Relaxed structures: P-421m AgYTe2(100) on P21/c ZrO2(111)

3 cells of AgYTe2(100) on 2 of ZrO2(111), with [010] along [1-10]; the film is strained by +5.0% and −4.6% in the plane and +0.4% along its normal. The learned potential PET-MAD placed the film on the substrate, for up to three pairs of terminations. DFT then relaxed up to 6 Å on each side of the interface, with the rest of the substrate held and the rest of the film rigid, and the same atoms of each slab alone.

The interface (21 Ag, 112 O, 42 Te, 21 Y and 56 Zr atoms), relaxed in r2SCAN+rVV10:
252
Lattice="7.3268 0 0 1.0945 13.5383 0 0 0 60.48" pbc="T T F"
O 6.12 1.42 7.797
O 3.004 8.189 7.797
O 3.183 2.11 8.055
O 5.295 6.332 8.108
O 7.393 8.879 8.055
O 2.179 13.101 8.108
O 1.492 5.473 8.306
O 5.703 12.242 8.306
Zr 3.322 6.472 8.742
Zr 7.532 13.242 8.742
Zr 2.836 0.128 8.804
Zr 7.047 6.897 8.804
Zr 5.083 2.649 8.988
Zr 1.967 9.418 8.988
Zr 1.758 3.42 9.066
Zr 5.968 10.19 9.066
O 7.015 3.42 9.447
O 3.682 4.296 9.401
O 3.898 10.189 9.447
O 7.892 11.065 9.401
O 4.784 0.867 9.918
O 1.668 7.636 9.918
O 1.815 1.546 10.058
O 6.026 8.316 10.058
O 6.784 5.911 10.586
O 3.668 12.68 10.586
O 3.845 6.562 10.788
O 8.055 13.331 10.788
O 1.681 4.109 11.013
O 5.892 10.878 11.013
O 5.112 3.119 11.205
O 1.996 9.888 11.205
Zr 6.975 4.11 11.525
Zr 3.859 10.879 11.525
Zr 3.597 4.585 11.643
Zr 7.807 11.354 11.643
Zr 1.525 0.549 11.813
Zr 5.736 7.319 11.813
Zr 5.427 1.004 11.923
Zr 2.31 7.774 11.923
O 7.325 1.996 12.253
O 4.209 8.765 12.253
O 3.427 0.969 12.445
O 7.637 7.738 12.445
O 5.426 5.327 12.652
O 2.31 12.096 12.652
O 2.567 6.011 12.911
O 6.777 12.781 12.911
O 3.113 3.557 13.374
O 7.323 10.326 13.374
O 7.576 4.26 13.631
O 4.46 11.029 13.631
O 5.359 1.884 13.867
O 2.243 8.653 13.867
O 1.463 0.828 14.043
O 5.674 7.597 14.043
Zr 3.37 1.805 14.411
Zr 7.581 8.574 14.411
Zr 7.273 2.285 14.488
Zr 4.157 9.054 14.488
Zr 2.122 4.997 14.647
Zr 6.332 11.767 14.647
Zr 6.024 5.477 14.724
Zr 2.908 12.246 14.724
O 0.605 6.454 15.093
O 4.816 13.223 15.093
O 4.035 5.398 15.268
O 8.246 12.167 15.268
O 1.819 3.022 15.504
O 6.029 9.791 15.504
O 6.282 3.725 15.761
O 3.166 10.495 15.761
O 6.832 1.243 16.214
O 3.715 8.012 16.214
O 3.968 1.947 16.471
O 0.852 8.716 16.471
O 5.962 6.34 16.707
O 2.846 13.109 16.707
O 2.066 5.284 16.883
O 6.277 12.053 16.883
Zr 3.973 6.261 17.251
Zr 0.549 6.74 17.328
Zr 8.184 13.03 17.251
Zr 4.76 13.51 17.328
Zr 5.84 2.684 17.487
Zr 2.724 9.453 17.487
Zr 2.417 3.163 17.564
Zr 6.627 9.933 17.564
O 4.324 4.141 17.933
O 1.208 10.91 17.933
O 0.427 3.085 18.109
O 4.638 9.854 18.109
O 5.538 0.708 18.344
O 2.422 7.478 18.344
O 2.674 1.412 18.601
O 6.885 8.181 18.601
O 7.435 5.699 19.054
O 4.318 12.468 19.054
O 4.571 6.403 19.311
O 1.455 13.172 19.311
O 2.355 4.026 19.547
O 6.565 10.796 19.547
O 5.785 2.97 19.723
O 2.669 9.739 19.723
Zr 0.366 3.948 20.091
Zr 4.576 10.717 20.091
Zr 4.268 4.427 20.168
Zr 1.152 11.196 20.168
Zr 2.233 0.371 20.327
Zr 6.443 7.14 20.327
Zr 6.136 0.85 20.404
Zr 3.019 7.619 20.404
O 0.716 1.828 20.773
O 4.927 8.597 20.773
O 4.147 0.771 20.949
O 1.03 7.54 20.949
O 6.141 5.164 21.184
O 3.025 11.933 21.184
O 3.277 5.868 21.441
O 7.488 12.637 21.441
O 3.81 3.374 21.906
O 8.036 10.184 21.892
O 5.184 10.878 22.129
O 0.96 4.066 22.192
O 2.929 8.5 22.313
O 6.1 1.707 22.431
O 2.185 0.678 22.599
O 6.401 7.418 22.551
Zr 0.959 8.426 22.881
Zr 4.112 1.63 22.959
Zr 4.848 8.848 22.98
Zr 0.67 2.102 23.062
Zr 2.844 4.842 23.187
Zr 7.047 11.639 23.172
Zr 3.638 12.024 23.207
Zr 6.736 5.339 23.279
O 1.332 6.306 23.617
O 5.473 13.065 23.624
O 1.636 12.106 23.72
O 4.751 5.22 23.782
O 6.718 9.667 23.991
O 2.623 2.837 24.106
O 3.764 10.22 24.149
O 7.091 3.602 24.37
O 4.294 7.728 24.566
O 0.284 1.136 24.879
O 1.478 8.545 24.924
O 4.817 1.659 25.074
O 6.683 6.268 25.257
O 3.658 12.514 25.308
O 7.013 11.965 25.386
O 2.656 5.119 25.466
Zr 4.634 6.075 25.803
Zr 1.293 6.714 25.823
Zr 1.671 12.704 25.804
Zr 3.421 9.237 25.928
Zr 5.318 13.378 25.881
Zr 7.239 9.814 26.034
Zr 6.684 2.567 26.061
Zr 3.153 2.963 26.124
O 4.928 3.994 26.194
O 5.313 9.401 26.429
O 1.888 10.711 26.449
O 2.889 1.101 26.712
O 3.113 7.335 26.75
O 0.989 3.339 27.105
O 7.897 8.302 27.266
O 7.28 0.191 27.384
Te 5.881 11.563 28.36
Te 5.9 6.226 28.494
Te 5.178 2.206 28.66
Y 0.395 3.918 29.164
Y 7.768 8.425 29.385
Y 8.11 13.314 29.435
Ag 4.116 4.577 29.893
Ag 3.666 0.108 30.04
Ag 4.656 9.776 30.011
Te 2.007 6.124 30.758
Te 2.167 10.698 30.75
Te 1.614 1.687 30.915
Te 5.948 8.265 31.882
Te 5.749 3.745 32.004
Te 6.414 12.742 32.065
Y 4.134 6.013 33.132
Ag 0.813 9.679 33.14
Ag 0.124 0.716 33.2
Y 3.815 1.568 33.154
Ag 0.53 5.248 33.165
Y 4.441 10.592 33.177
Te 2.493 3.908 34.66
Te 2.858 8.421 34.66
Te 3.223 12.933 34.66
Te 5.921 1.898 35.323
Te 6.286 6.41 35.323
Te 6.651 10.923 35.323
Ag 3.755 0.585 36.754
Y 7.627 4.12 36.763
Ag 4.12 5.098 36.754
Y 7.992 8.633 36.763
Ag 4.484 9.611 36.754
Y 8.357 13.145 36.763
Te 1.581 1.755 38.234
Te 1.946 6.268 38.234
Te 2.311 10.78 38.234
Te 5.484 3.768 38.903
Te 5.849 8.281 38.903
Te 6.213 12.794 38.903
Ag 7.284 0.564 40.333
Y 3.773 1.541 40.34
Ag 7.648 5.077 40.333
Y 4.138 6.054 40.34
Ag 8.013 9.589 40.333
Y 4.503 10.567 40.34
Te 2.493 3.908 41.813
Te 2.858 8.421 41.813
Te 3.223 12.933 41.813
Te 5.921 1.898 42.476
Te 6.286 6.41 42.476
Te 6.651 10.923 42.476
Ag 3.755 0.585 43.907
Y 7.627 4.12 43.916
Ag 4.12 5.098 43.907
Y 7.992 8.633 43.916
Ag 4.484 9.611 43.907
Y 8.357 13.145 43.916
Te 1.581 1.755 45.387
Te 1.946 6.268 45.387
Te 2.311 10.78 45.387
Te 5.484 3.768 46.056
Te 5.849 8.281 46.056
Te 6.213 12.794 46.056
Ag 7.103 0.661 47.493
Y 3.828 1.592 47.474
Ag 7.468 5.174 47.493
Y 4.192 6.104 47.474
Ag 7.833 9.687 47.493
Y 4.557 10.617 47.474
Te 2.375 3.963 48.806
Te 2.74 8.476 48.806
Te 3.104 12.989 48.806
Te 5.769 1.807 49.82
Te 6.134 6.32 49.82
Te 6.499 10.833 49.82
Ag 3.059 1.484 50.595
Ag 3.423 5.997 50.595
Ag 3.788 10.51 50.595
Y 0.479 4.001 51.084
Y 0.844 8.514 51.084
Y 1.208 13.027 51.084
Te 1.344 1.661 52.71
Te 1.709 6.174 52.71
Te 2.074 10.687 52.71

The strained slab of P-421m AgYTe2(100) alone (21 Ag, 42 Te and 21 Y atoms), relaxed in r2SCAN+rVV10:
84
Lattice="7.3268 0 0 1.0945 13.5383 0 0 0 38.4" pbc="T T F"
Te 6.136 1.746 6.798
Te 6.501 6.259 6.798
Te 6.866 10.772 6.798
Y 7.438 3.932 8.409
Y 7.803 8.444 8.409
Y 8.168 12.957 8.409
Ag 4.421 1.397 8.872
Ag 4.786 5.909 8.872
Ag 5.151 10.422 8.872
Te 1.735 1.604 9.71
Te 2.1 6.117 9.71
Te 2.465 10.63 9.71
Te 5.583 3.786 10.722
Te 5.948 8.299 10.722
Te 6.313 12.812 10.722
Ag 0.059 0.647 11.99
Ag 0.424 5.16 11.99
Ag 0.789 9.673 11.99
Y 3.716 1.555 12.052
Y 4.081 6.067 12.052
Y 4.446 10.58 12.052
Te 2.486 3.925 13.515
Te 2.851 8.438 13.515
Te 3.216 12.95 13.515
Te 5.915 1.915 14.178
Te 6.279 6.427 14.178
Te 6.644 10.94 14.178
Ag 3.748 0.602 15.608
Y 7.62 4.137 15.618
Ag 4.113 5.115 15.608
Y 7.985 8.649 15.618
Ag 4.478 9.627 15.608
Y 8.35 13.162 15.618
Te 1.575 1.772 17.089
Te 1.94 6.285 17.089
Te 2.304 10.797 17.089
Te 5.477 3.785 17.758
Te 5.842 8.298 17.758
Te 6.207 12.811 17.758
Ag 7.277 0.581 19.188
Y 3.767 1.558 19.195
Ag 7.642 5.093 19.188
Y 4.131 6.071 19.195
Ag 8.007 9.606 19.188
Y 4.496 10.584 19.195
Te 2.486 3.925 20.668
Te 2.851 8.438 20.668
Te 3.216 12.95 20.668
Te 5.915 1.915 21.331
Te 6.279 6.427 21.331
Te 6.644 10.94 21.331
Ag 3.748 0.602 22.761
Y 7.62 4.137 22.771
Ag 4.113 5.115 22.761
Y 7.985 8.649 22.771
Ag 4.478 9.627 22.761
Y 8.35 13.162 22.771
Te 1.575 1.772 24.242
Te 1.94 6.285 24.242
Te 2.304 10.797 24.242
Te 5.477 3.785 24.91
Te 5.842 8.298 24.91
Te 6.207 12.811 24.91
Ag 7.096 0.678 26.348
Y 3.821 1.608 26.329
Ag 7.461 5.191 26.348
Y 4.186 6.121 26.329
Ag 7.826 9.703 26.348
Y 4.551 10.634 26.329
Te 2.368 3.98 27.66
Te 2.733 8.492 27.66
Te 3.098 13.005 27.66
Te 5.763 1.824 28.675
Te 6.127 6.337 28.675
Te 6.492 10.85 28.675
Ag 3.052 1.501 29.45
Ag 3.417 6.014 29.45
Ag 3.781 10.526 29.45
Y 0.472 4.018 29.939
Y 0.837 8.531 29.939
Y 1.202 13.044 29.939
Te 1.338 1.678 31.565
Te 1.702 6.191 31.565
Te 2.067 10.704 31.565
